Relaxed structures from a DFT study of F on O's site in amorphous In-Zn oxide (In:Zn = 5:1)

They can include metastable forms and reference structures, such as a clean host or a free molecule. Learned potentials proposed many of the starting structures, and made any amorphous part.

A periodic cell (In60O102Zn12), relaxed in r2SCAN:
174
Lattice="13.2382 0 0 0 13.2382 0 0 0 13.2382" pbc="T T T"
O 3.749 11.652 0.024
O 7.367 2.035 0.189
In 13.111 12.135 0.222
In 11.097 1.713 0.344
Zn 7.26 8.103 0.303
O 12.562 8.432 0.538
In 9.466 10.561 0.538
Zn 7.953 0.175 0.598
O 2.667 6.017 0.642
O 5.852 6.719 0.56
In 2.435 10.152 0.623
In 5.333 1.87 0.693
In 5.67 11.042 0.783
O 10.199 3.465 1.052
O 10.689 6.132 1.063
In 4.019 7.605 1.119
O 11.275 11.402 1.093
O 1.343 3.36 1.207
In 3.291 4.198 1.341
O 6.053 13.052 1.264
In 0.697 7.033 1.411
O 12.484 0.695 1.574
O 9.514 0.773 1.634
In 1.451 1.339 1.621
O 7.859 4.766 1.701
O 2.133 8.432 1.745
O 4.48 9.672 1.721
O 7.689 10.855 1.706
O 0.867 11.022 1.782
O 3.614 2.122 1.954
In 8.382 2.74 2.152
Zn 9.684 7.297 2.179
O 10.095 9.209 2.156
In 12.201 9.709 2.157
O 7.778 7.804 2.289
O 13.165 5.461 2.411
In 11.164 4.628 2.556
In 6.514 6.073 2.581
In 11.006 12.834 2.726
O 6.406 2.094 2.845
O 4.475 4.717 3.128
O 4.831 7.345 3.101
In 6.095 0.003 3.345
In 8.284 9.643 3.312
O 1.561 0.322 3.382
O 12.841 8.188 3.526
O 12.419 3.281 3.673
O 12.209 11.335 3.66
O 9.623 3.414 3.808
O 10.193 6.167 3.773
In 4.588 9.389 3.812
In 4.418 2.752 3.852
In 1.124 11.509 3.86
In 0.755 4.574 4.096
O 5.032 11.48 4.154
O 2.602 9.923 4.268
O 10.24 0.489 4.404
O 9.522 10.907 4.419
O 4.548 0.817 4.579
O 1.99 6.383 4.592
O 6.691 9.411 4.636
O 2.287 3.184 4.709
In 4.078 6.167 4.685
Zn 11.664 7.046 4.74
O 6.806 5.866 4.83
In 1.267 8.44 4.778
In 11.137 2.266 4.894
In 8.867 4.995 5.007
O 7.225 13.086 5.117
In 1.413 1.215 5.285
In 11.363 10.25 5.299
Zn 3.705 12.407 5.351
O 12.87 5.688 5.636
O 0.202 10.087 5.627
Zn 6.59 7.704 5.677
O 4.543 8.021 5.669
O 1.856 12.33 5.698
In 9.25 12.504 5.734
O 12.688 1.129 5.796
O 5.052 3.143 5.938
O 10.84 8.368 5.884
In 6.33 11.139 5.876
O 7.862 3.489 6.131
In 5.832 1.17 6.268
Zn 6.308 4.551 6.516
O 3.667 5.489 6.715
O 9.981 5.484 6.693
In 1.535 5.995 6.795
O 2.769 1.375 6.939
In 3.143 3.392 6.899
O 11.197 11.649 6.923
O 4.984 12.527 6.899
O 10.943 2.835 6.959
O 1.64 8.085 6.979
O 7.843 7.872 7.055
O 8.058 11.258 7.099
In 0.817 11.184 7.242
O 1.034 3.995 7.264
In 11.883 4.728 7.281
O 9.569 0.564 7.415
In 3.666 8.789 7.434
In 9.873 7.413 7.496
O 5.479 9.936 7.493
In 11.777 0.697 7.637
In 8.881 2.553 7.61
O 6.949 1.311 7.965
O 2.633 10.575 8.204
O 0.337 12.965 8.179
O 6.264 5.329 8.275
O 11.954 6.801 8.255
In 7.46 9.458 8.307
In 8.065 12.79 8.63
In 2.215 0.568 8.75
In 11.019 10.594 8.727
In 4.681 11.517 8.788
In 4.299 5.757 8.917
In 0.356 7.899 8.866
O 9.631 9.095 8.852
O 13.048 10.016 8.886
O 3.443 3.777 9.018
O 1.7 6.143 9.03
O 4.25 7.829 9.175
In 1.225 4.064 9.422
O 12.288 4.315 9.371
O 8.979 3.362 9.526
O 9.346 6.436 9.463
O 6.734 11.363 9.517
O 4.177 0.183 9.615
Zn 5.785 1.262 9.602
In 7.778 5.114 9.629
O 11.473 1.21 9.702
O 9.654 11.789 9.717
O 1.361 2.031 9.945
Zn 11.321 6.055 10.036
O 7.134 8.708 10.256
In 1.881 10.404 10.339
O 7.791 0.62 10.444
O 5.944 2.973 10.388
O 1.667 12.539 10.458
In 10.963 3.174 10.569
O 4.001 10.578 10.558
O 1.292 8.346 10.685
In 9.319 8.038 10.851
In 0.046 0.858 11.005
In 5.06 8.795 10.952
In 9.937 0.039 11.096
O 4.432 5.672 11.059
O 11.535 7.809 11.072
In 4.019 3.412 11.165
In 7.738 10.758 11.217
In 7.741 2.508 11.399
O 2.031 4.377 11.427
In 2.42 6.568 11.623
O 7.598 4.68 11.713
O 10.749 5.01 11.665
In 3.192 13.015 11.83
O 9.783 1.972 11.908
Zn 13.022 8.873 11.93
O 9.475 9.816 11.876
O 12.503 2.62 12.134
O 11.807 13.076 12.093
O 4.183 1.507 12.178
O 0.877 10.526 12.297
O 3.563 8.268 12.352
Zn 5.883 5.348 12.451
O 8.64 12.202 12.546
O 0.316 6.203 12.608
O 8.637 7.16 12.624
O 6.398 9.708 12.582
Zn 11.608 6.755 12.745
In 0.438 4.163 12.794
O 1.369 0.379 12.969
O 4.832 3.868 13.213
In 9.148 5.154 13.157

A periodic cell (FIn60O101Zn12, charge +1), relaxed in r2SCAN:
174
Lattice="13.2382 0 0 0 13.2382 0 0 0 13.2382" pbc="T T T"
O 3.74 11.66 0.031
O 7.372 2.037 0.16
In 13.125 12.136 0.221
In 11.101 1.721 0.348
Zn 7.251 8.108 0.327
Zn 7.964 0.202 0.55
O 12.546 8.435 0.535
O 2.663 6.018 0.625
O 5.854 6.727 0.555
In 2.433 10.151 0.626
In 5.337 1.869 0.679
In 9.416 10.674 0.71
In 5.651 11.053 0.801
O 10.189 3.467 1.051
O 10.661 6.14 1.056
In 4.013 7.601 1.12
O 11.287 11.412 1.104
O 1.347 3.37 1.216
O 6.074 13.06 1.234
In 3.294 4.202 1.336
In 0.688 7.034 1.399
O 9.525 0.745 1.614
O 12.501 0.705 1.568
In 1.468 1.346 1.617
O 7.85 4.774 1.681
O 2.126 8.428 1.739
O 4.476 9.663 1.717
O 7.635 10.865 1.814
O 0.862 11.017 1.783
O 3.619 2.121 1.94
In 8.38 2.747 2.139
Zn 9.677 7.3 2.19
O 10.075 9.222 2.156
In 12.203 9.71 2.158
O 7.77 7.801 2.299
O 13.149 5.464 2.393
In 11.151 4.633 2.55
In 6.504 6.063 2.584
In 11.053 12.867 2.744
O 6.42 2.088 2.824
O 4.484 4.714 3.12
O 4.827 7.343 3.102
In 6.13 13.23 3.325
O 1.567 0.317 3.373
In 8.271 9.602 3.379
O 12.827 8.191 3.53
O 12.408 3.284 3.664
O 12.21 11.335 3.67
In 4.417 2.746 3.841
O 9.613 3.411 3.803
O 10.183 6.169 3.774
In 4.589 9.385 3.815
In 1.132 11.505 3.859
In 0.75 4.572 4.074
O 5.046 11.479 4.137
O 2.603 9.917 4.259
O 10.229 0.49 4.409
O 9.519 10.875 4.452
O 4.577 0.813 4.554
O 1.985 6.38 4.578
O 2.283 3.186 4.697
In 4.071 6.16 4.68
Zn 11.662 7.035 4.744
O 6.671 9.392 4.677
O 6.807 5.856 4.836
In 1.268 8.434 4.766
In 11.132 2.27 4.891
In 8.861 4.984 5.007
O 7.244 13.081 5.114
In 1.406 1.213 5.271
In 11.371 10.235 5.306
Zn 3.714 12.425 5.327
O 12.872 5.681 5.63
O 0.206 10.076 5.629
Zn 6.568 7.682 5.712
O 4.534 8.004 5.679
O 1.867 12.324 5.691
In 9.262 12.49 5.746
O 12.679 1.114 5.776
O 5.05 3.134 5.928
O 10.839 8.355 5.894
In 6.324 11.149 5.875
O 7.857 3.469 6.138
In 5.869 1.178 6.237
Zn 6.299 4.544 6.505
O 3.66 5.478 6.709
O 9.996 5.458 6.683
In 1.535 5.991 6.779
O 2.748 1.377 6.924
In 3.139 3.387 6.891
O 11.176 11.638 6.935
O 4.989 12.544 6.883
O 10.953 2.815 6.966
O 1.65 8.078 6.979
O 7.839 7.865 7.075
O 8.055 11.261 7.116
In 0.831 11.176 7.235
O 1.026 4.001 7.273
In 11.901 4.713 7.283
O 9.561 0.545 7.446
In 3.677 8.78 7.446
In 9.87 7.382 7.487
O 5.48 9.943 7.494
In 11.781 0.699 7.629
In 8.896 2.546 7.61
O 6.929 1.317 7.984
O 2.635 10.562 8.21
O 0.324 12.95 8.165
O 6.241 5.327 8.26
O 11.967 6.793 8.27
In 7.468 9.48 8.288
In 8.044 12.8 8.644
In 2.178 0.577 8.733
In 11.016 10.576 8.727
In 0.377 7.901 8.847
In 4.652 11.536 8.764
In 4.277 5.762 8.916
O 9.644 9.059 8.87
O 13.05 10.013 8.882
O 3.453 3.756 9.017
O 1.751 6.148 9.031
O 4.314 7.846 9.193
In 1.232 4.071 9.426
O 12.291 4.312 9.378
O 9.325 6.381 9.428
Zn 5.638 1.374 9.482
O 8.977 3.335 9.534
O 6.682 11.407 9.505
O 4.136 0.205 9.578
In 7.745 5.062 9.611
O 11.469 1.19 9.704
O 9.593 11.662 9.815
O 1.339 2.038 9.934
Zn 11.326 6.059 10.036
O 7.227 8.828 10.294
In 1.87 10.41 10.342
O 5.963 2.987 10.371
O 7.919 0.568 10.483
O 1.659 12.544 10.455
In 10.969 3.181 10.581
O 3.997 10.613 10.565
O 1.282 8.343 10.684
In 9.28 7.986 10.785
In 9.99 0.052 11.047
In 0.06 0.867 11.029
In 5.067 8.844 10.966
O 4.431 5.664 11.056
O 11.466 7.849 11.084
In 4.018 3.424 11.173
In 7.715 10.845 11.189
In 7.755 2.48 11.368
O 2.027 4.38 11.43
In 2.426 6.573 11.616
O 7.598 4.681 11.707
O 10.742 5.03 11.66
In 3.195 13.014 11.819
O 9.803 1.975 11.916
Zn 13.019 8.866 11.929
F 9.544 9.786 11.997
O 12.509 2.63 12.141
O 11.818 13.062 12.091
O 4.198 1.507 12.153
O 3.578 8.277 12.348
O 0.877 10.522 12.299
Zn 5.886 5.35 12.45
O 0.301 6.216 12.592
O 8.642 7.225 12.6
O 6.455 9.758 12.594
O 8.665 12.12 12.573
Zn 11.589 6.772 12.747
In 0.439 4.177 12.805
O 1.376 0.387 12.963
In 9.135 5.17 13.142
O 4.836 3.868 13.209

A periodic cell (FIn60O101Zn12, charge +1), relaxed in HSE06:
174
Lattice="13.2382 0 0 0 13.2382 0 0 0 13.2382" pbc="T T T"
O 3.737 11.637 0
O 7.359 2.023 0.156
In 13.116 12.141 0.216
Zn 7.255 8.102 0.316
In 11.079 1.745 0.353
Zn 7.958 0.194 0.564
O 2.678 6.004 0.616
O 5.858 6.722 0.565
O 12.577 8.409 0.557
In 5.332 1.87 0.69
In 2.414 10.194 0.678
In 9.428 10.693 0.7
In 5.647 11.046 0.786
O 10.18 3.477 1.067
O 10.645 6.134 1.053
In 4.019 7.607 1.083
O 11.294 11.412 1.104
O 1.35 3.368 1.193
O 6.055 13.044 1.247
In 3.294 4.199 1.348
In 0.73 6.987 1.349
O 12.475 0.723 1.549
O 9.526 0.747 1.613
In 1.445 1.359 1.638
O 7.829 4.781 1.67
O 2.131 8.417 1.658
O 4.471 9.669 1.71
O 7.648 10.869 1.787
O 0.843 11.039 1.798
O 3.615 2.126 1.952
In 8.365 2.768 2.14
O 10.075 9.238 2.136
Zn 9.689 7.313 2.197
In 12.203 9.698 2.16
O 7.779 7.816 2.296
O 13.157 5.509 2.447
In 11.155 4.651 2.552
In 6.517 6.094 2.589
In 11.065 12.877 2.734
O 6.414 2.08 2.811
O 4.439 4.71 3.15
O 4.814 7.344 3.088
In 6.107 13.232 3.325
O 1.517 0.332 3.386
In 8.266 9.626 3.357
O 12.786 8.261 3.609
O 12.383 3.326 3.692
O 12.196 11.335 3.666
O 9.596 3.416 3.801
O 10.192 6.171 3.776
In 4.568 9.388 3.806
In 4.399 2.748 3.851
In 1.103 11.511 3.88
In 0.729 4.596 4.124
O 5.032 11.474 4.144
O 2.569 9.902 4.212
O 10.255 0.481 4.408
O 9.511 10.851 4.471
O 4.577 0.818 4.551
O 1.968 6.406 4.619
O 2.256 3.187 4.708
In 4.04 6.186 4.67
O 6.665 9.407 4.65
O 6.837 5.867 4.819
Zn 11.646 7.043 4.784
In 1.243 8.453 4.808
In 11.116 2.279 4.893
In 8.875 4.988 5.012
O 7.235 13.071 5.094
In 1.391 1.214 5.288
In 11.38 10.235 5.305
Zn 3.71 12.43 5.331
O 12.879 5.692 5.677
Zn 6.58 7.697 5.69
O 4.525 8.021 5.67
O 0.213 10.116 5.653
O 1.862 12.329 5.69
In 9.259 12.486 5.727
O 12.673 1.155 5.8
O 5.052 3.108 5.933
O 10.86 8.379 5.946
In 6.317 11.142 5.868
In 5.868 1.155 6.231
O 7.885 3.488 6.151
Zn 6.309 4.526 6.497
O 3.676 5.474 6.701
O 10.01 5.504 6.666
In 1.556 6 6.813
O 2.72 1.387 6.936
In 3.141 3.386 6.884
O 11.157 11.642 6.925
O 4.992 12.534 6.876
O 10.935 2.845 6.95
O 1.656 8.08 7.003
O 7.839 7.895 7.07
O 8.04 11.274 7.106
O 1.059 4.019 7.282
In 11.882 4.734 7.298
In 0.846 11.181 7.263
O 9.565 0.549 7.419
In 9.86 7.402 7.498
In 3.691 8.772 7.459
O 5.482 9.947 7.5
In 11.778 0.689 7.622
In 8.899 2.537 7.608
O 6.936 1.297 7.963
O 2.638 10.55 8.222
O 0.332 12.957 8.17
O 6.28 5.285 8.273
O 11.969 6.8 8.299
In 7.473 9.496 8.284
In 8.069 12.797 8.635
In 2.182 0.585 8.747
In 11.009 10.575 8.704
In 4.663 11.534 8.765
In 4.329 5.722 8.906
In 0.37 7.917 8.855
O 9.638 9.069 8.881
O 13.024 10.01 8.863
O 3.462 3.75 9.006
O 1.733 6.152 9.066
O 4.345 7.797 9.161
In 1.241 4.065 9.413
O 12.292 4.299 9.372
O 9.32 6.396 9.429
Zn 5.652 1.347 9.467
O 8.986 3.329 9.522
O 6.696 11.429 9.506
O 4.133 0.193 9.558
In 7.779 5.055 9.624
O 11.464 1.194 9.687
O 9.614 11.674 9.797
O 1.327 2.033 9.94
Zn 11.325 6.059 10.049
O 7.226 8.847 10.283
O 5.96 2.935 10.398
In 1.913 10.408 10.375
O 7.955 0.579 10.458
O 4.027 10.562 10.532
O 1.674 12.541 10.473
In 10.967 3.176 10.574
O 1.282 8.364 10.681
In 9.288 7.993 10.783
In 5.091 8.813 10.927
In 9.998 0.045 11.043
In 0.035 0.86 10.999
O 4.455 5.612 11.035
O 11.459 7.845 11.112
In 4.035 3.413 11.173
In 7.699 10.85 11.19
In 7.759 2.462 11.372
O 2.046 4.368 11.407
In 2.453 6.545 11.568
O 7.605 4.657 11.703
O 10.723 5.011 11.652
O 9.813 1.964 11.912
Zn 13.032 8.866 11.947
In 3.151 13.044 11.868
F 9.523 9.785 12.004
O 11.836 13.024 12.047
O 12.5 2.615 12.134
O 4.177 1.508 12.174
O 3.639 8.185 12.282
O 0.896 10.526 12.319
Zn 5.888 5.329 12.467
O 0.304 6.167 12.585
O 8.625 7.208 12.568
O 6.457 9.766 12.587
O 8.658 12.121 12.56
In 0.471 4.134 12.76
Zn 11.601 6.751 12.754
O 1.364 0.386 13.001
In 9.129 5.173 13.138
O 4.824 3.856 13.222

A periodic cell (In60O102Zn12), relaxed in HSE06:
174
Lattice="13.2382 0 0 0 13.2382 0 0 0 13.2382" pbc="T T T"
O 7.354 2.022 0.184
In 13.101 12.141 0.213
In 11.077 1.738 0.344
Zn 7.264 8.096 0.291
In 9.473 10.579 0.531
Zn 7.947 0.168 0.61
O 2.68 6.001 0.639
O 5.855 6.714 0.569
O 12.591 8.407 0.56
In 5.328 1.87 0.702
In 2.413 10.193 0.675
In 5.662 11.033 0.778
O 10.192 3.475 1.064
O 10.676 6.124 1.061
In 4.023 7.61 1.086
O 11.281 11.403 1.089
O 1.349 3.354 1.186
O 6.035 13.036 1.276
In 3.291 4.193 1.356
In 0.734 6.989 1.371
O 12.459 0.713 1.552
O 9.514 0.781 1.631
In 1.429 1.349 1.644
O 7.838 4.772 1.689
O 2.137 8.42 1.666
O 4.47 9.676 1.719
O 7.696 10.855 1.685
O 0.847 11.044 1.797
O 3.612 2.124 1.967
O 10.095 9.224 2.138
In 8.37 2.757 2.151
Zn 9.698 7.309 2.187
In 12.2 9.698 2.157
O 7.789 7.818 2.286
O 13.174 5.497 2.461
In 11.168 4.643 2.558
In 6.529 6.104 2.584
In 11.02 12.848 2.712
O 6.401 2.086 2.832
O 4.819 7.344 3.089
O 4.43 4.71 3.16
In 6.074 0.005 3.345
In 8.281 9.662 3.295
O 1.51 0.335 3.398
O 12.808 8.247 3.593
O 12.395 3.32 3.7
O 12.193 11.334 3.654
O 9.606 3.419 3.804
O 10.203 6.168 3.776
In 4.568 9.391 3.807
In 4.404 2.752 3.862
In 1.097 11.513 3.88
In 0.734 4.593 4.145
O 2.568 9.908 4.221
O 5.02 11.475 4.162
O 10.267 0.481 4.399
O 9.511 10.884 4.44
O 4.551 0.821 4.578
O 1.974 6.404 4.631
O 6.683 9.425 4.612
O 2.261 3.18 4.718
In 4.049 6.192 4.675
O 6.838 5.878 4.813
Zn 11.65 7.056 4.777
In 1.244 8.455 4.815
In 11.122 2.273 4.897
In 8.881 4.998 5.01
O 7.219 13.077 5.095
In 1.397 1.215 5.305
In 11.371 10.255 5.297
Zn 3.704 12.414 5.358
O 0.209 10.125 5.646
O 12.876 5.698 5.683
Zn 6.601 7.719 5.658
O 4.532 8.036 5.661
O 1.854 12.332 5.695
In 9.246 12.503 5.714
O 12.681 1.17 5.823
O 5.056 3.116 5.944
O 10.862 8.395 5.931
In 6.326 11.134 5.869
O 7.887 3.504 6.141
In 5.84 1.149 6.262
Zn 6.317 4.534 6.508
O 3.686 5.482 6.706
O 9.986 5.535 6.677
In 1.558 6.002 6.827
O 10.92 2.875 6.936
In 3.148 3.388 6.893
O 11.181 11.657 6.91
O 4.991 12.519 6.893
O 2.742 1.382 6.951
O 1.647 8.085 6.998
O 7.843 7.908 7.051
O 8.045 11.275 7.091
O 1.075 4.01 7.269
In 11.855 4.756 7.295
In 0.837 11.187 7.266
O 9.576 0.571 7.385
In 3.679 8.779 7.449
In 9.861 7.439 7.507
O 5.481 9.941 7.499
In 11.774 0.678 7.631
In 8.886 2.546 7.606
O 6.96 1.291 7.946
O 2.638 10.561 8.215
O 0.347 12.966 8.185
O 6.306 5.29 8.288
O 11.948 6.816 8.284
In 7.463 9.478 8.308
In 8.097 12.788 8.624
In 11.018 10.594 8.7
In 2.222 0.573 8.765
In 4.696 11.516 8.789
In 4.353 5.716 8.909
In 0.35 7.914 8.869
O 9.624 9.112 8.864
O 13.027 10.012 8.863
O 3.452 3.773 9.008
O 1.672 6.147 9.057
O 4.276 7.778 9.147
In 1.231 4.059 9.405
O 12.289 4.309 9.361
O 8.99 3.36 9.512
O 9.339 6.458 9.467
O 6.755 11.38 9.519
O 4.178 0.171 9.594
Zn 5.801 1.238 9.585
In 7.815 5.108 9.642
O 11.478 1.224 9.678
O 9.699 11.818 9.691
O 1.352 2.027 9.948
Zn 11.318 6.06 10.048
O 7.124 8.728 10.247
O 7.828 0.628 10.422
O 5.941 2.925 10.414
In 1.919 10.403 10.368
O 4.026 10.532 10.526
O 1.681 12.539 10.476
In 10.961 3.171 10.558
O 1.291 8.365 10.678
In 9.33 8.051 10.855
In 5.072 8.765 10.918
In 0.017 0.854 10.966
O 4.453 5.618 11.041
In 9.935 0.027 11.103
O 11.526 7.81 11.104
In 4.033 3.402 11.167
In 7.706 10.752 11.23
In 7.744 2.491 11.402
O 2.045 4.365 11.402
In 2.442 6.538 11.581
O 7.606 4.655 11.708
O 10.732 4.993 11.654
O 9.793 1.962 11.899
Zn 13.039 8.867 11.949
O 9.432 9.817 11.887
In 3.148 13.042 11.88
O 12.497 2.608 12.125
O 11.824 13.047 12.052
O 4.163 1.508 12.197
O 3.614 8.177 12.291
O 0.895 10.53 12.315
Zn 5.886 5.326 12.469
O 8.629 12.204 12.535
O 0.323 6.156 12.602
O 8.624 7.144 12.594
O 6.386 9.71 12.583
In 0.471 4.12 12.755
Zn 11.621 6.732 12.753
O 1.363 0.374 13.013
O 4.819 3.855 13.227
In 9.145 5.157 13.152
O 3.744 11.628 13.235

A periodic cell (FIn60O101Zn12, charge -1), relaxed in r2SCAN:
174
Lattice="13.2382 0 0 0 13.2382 0 0 0 13.2382" pbc="T T T"
O 3.753 11.671 0.084
O 7.364 1.996 0.184
In 13.065 12.09 0.207
In 11.097 1.691 0.339
Zn 7.231 8.132 0.33
In 9.49 10.324 0.35
O 12.537 8.478 0.513
Zn 7.978 0.102 0.567
O 5.848 6.719 0.553
In 2.43 10.146 0.644
In 5.325 1.839 0.673
O 2.645 6 0.658
In 5.674 11.03 0.795
O 10.196 3.45 1.041
O 10.669 6.132 1.073
In 4.001 7.584 1.123
O 11.212 11.342 1.056
O 1.342 3.329 1.221
In 3.285 4.176 1.34
O 6.08 13.039 1.267
In 0.652 7.07 1.431
O 12.46 0.66 1.608
O 9.487 0.765 1.629
In 1.421 1.305 1.621
O 7.72 10.808 1.621
O 7.859 4.764 1.68
O 4.487 9.645 1.719
O 2.131 8.423 1.782
O 0.834 11.006 1.806
O 3.617 2.102 1.948
In 8.373 2.727 2.127
Zn 9.664 7.272 2.224
O 10.092 9.17 2.198
In 12.168 9.706 2.181
O 7.762 7.793 2.303
O 13.155 5.425 2.361
In 11.148 4.606 2.551
In 6.512 6.06 2.577
In 10.939 12.785 2.696
O 6.398 2.099 2.845
O 4.478 4.702 3.124
O 4.827 7.326 3.097
In 6.093 0.017 3.346
In 8.288 9.672 3.283
O 1.559 0.315 3.391
O 12.874 8.132 3.476
O 12.405 3.273 3.679
O 12.147 11.325 3.676
In 4.414 2.74 3.848
O 9.604 3.398 3.806
O 10.203 6.144 3.791
In 4.601 9.371 3.805
In 1.08 11.508 3.864
In 0.749 4.564 4.063
O 5.048 11.473 4.124
O 2.628 9.934 4.285
O 10.224 0.463 4.405
O 9.493 10.898 4.486
O 4.527 0.805 4.574
O 1.994 6.363 4.564
O 6.698 9.409 4.622
O 2.276 3.18 4.709
In 4.085 6.151 4.684
Zn 11.676 7.05 4.735
In 1.288 8.435 4.736
O 6.81 5.86 4.834
In 11.128 2.239 4.89
In 8.874 4.984 5.028
O 7.194 13.097 5.131
In 1.41 1.209 5.295
Zn 3.693 12.362 5.3
In 11.343 10.291 5.391
O 12.869 5.673 5.626
O 0.207 10.09 5.571
Zn 6.621 7.704 5.673
O 4.568 8.001 5.664
O 1.853 12.328 5.682
In 9.194 12.528 5.745
O 12.678 1.105 5.796
O 5.042 3.136 5.938
O 10.883 8.368 5.894
In 6.315 11.126 5.869
O 7.861 3.509 6.163
In 5.764 1.147 6.299
Zn 6.29 4.549 6.529
O 3.658 5.482 6.711
O 9.99 5.503 6.707
In 1.527 5.981 6.761
O 2.779 1.376 6.94
O 10.924 2.822 6.949
In 3.133 3.393 6.906
O 1.659 8.067 6.936
O 4.946 12.493 6.881
O 7.882 7.904 7.046
O 8.025 11.276 7.112
O 11.258 11.617 7.083
In 0.843 11.165 7.212
O 1.021 3.991 7.274
In 11.876 4.713 7.282
O 9.555 0.537 7.443
In 3.679 8.783 7.413
In 9.905 7.436 7.515
O 5.496 9.919 7.491
In 11.778 0.622 7.638
In 8.871 2.529 7.617
O 6.924 1.305 7.966
O 0.379 12.957 8.146
O 2.674 10.57 8.167
O 6.23 5.349 8.279
O 11.965 6.791 8.287
In 7.483 9.482 8.302
In 8.018 12.785 8.663
In 2.213 0.574 8.758
In 0.399 7.875 8.845
O 13.192 9.978 8.815
In 4.65 11.5 8.786
In 4.258 5.769 8.937
O 9.674 9.121 8.893
O 3.424 3.777 9.025
O 1.733 6.141 9.01
In 11.133 10.603 8.977
O 4.24 7.85 9.185
In 1.206 4.069 9.433
O 12.27 4.304 9.372
O 8.964 3.364 9.524
O 9.309 6.465 9.473
O 6.68 11.353 9.547
O 4.168 0.176 9.607
In 7.763 5.119 9.615
Zn 5.789 1.242 9.661
O 11.475 1.158 9.708
O 9.526 11.733 9.78
O 1.351 2.038 9.947
Zn 11.274 6.058 10.056
O 7.154 8.723 10.259
In 1.806 10.398 10.317
O 5.923 2.987 10.403
O 7.706 0.627 10.47
O 1.639 12.547 10.458
In 10.956 3.16 10.574
O 3.928 10.602 10.58
O 1.2 8.336 10.724
In 9.281 8.103 10.841
In 5.002 8.821 10.966
In 9.964 0.021 11.086
In 0.064 0.875 11.054
O 4.386 5.678 11.072
O 11.407 7.798 11.113
F 11.69 10.572 11.058
In 3.988 3.406 11.169
In 7.743 10.721 11.219
In 7.732 2.525 11.407
O 1.993 4.386 11.44
O 7.585 4.716 11.712
O 10.717 4.992 11.66
In 2.354 6.587 11.656
In 3.18 12.961 11.833
O 9.764 1.961 11.887
Zn 12.857 9.056 11.874
O 12.5 2.649 12.14
O 4.154 1.482 12.168
O 11.779 13.2 12.186
O 0.959 10.557 12.34
Zn 5.849 5.351 12.437
O 3.519 8.268 12.373
O 6.326 9.693 12.55
O 8.711 12.138 12.504
O 0.284 6.211 12.636
O 8.668 7.26 12.646
In 0.417 4.182 12.844
Zn 11.601 6.806 12.78
O 1.344 0.356 12.971
In 9.143 5.183 13.142
O 4.823 3.851 13.206
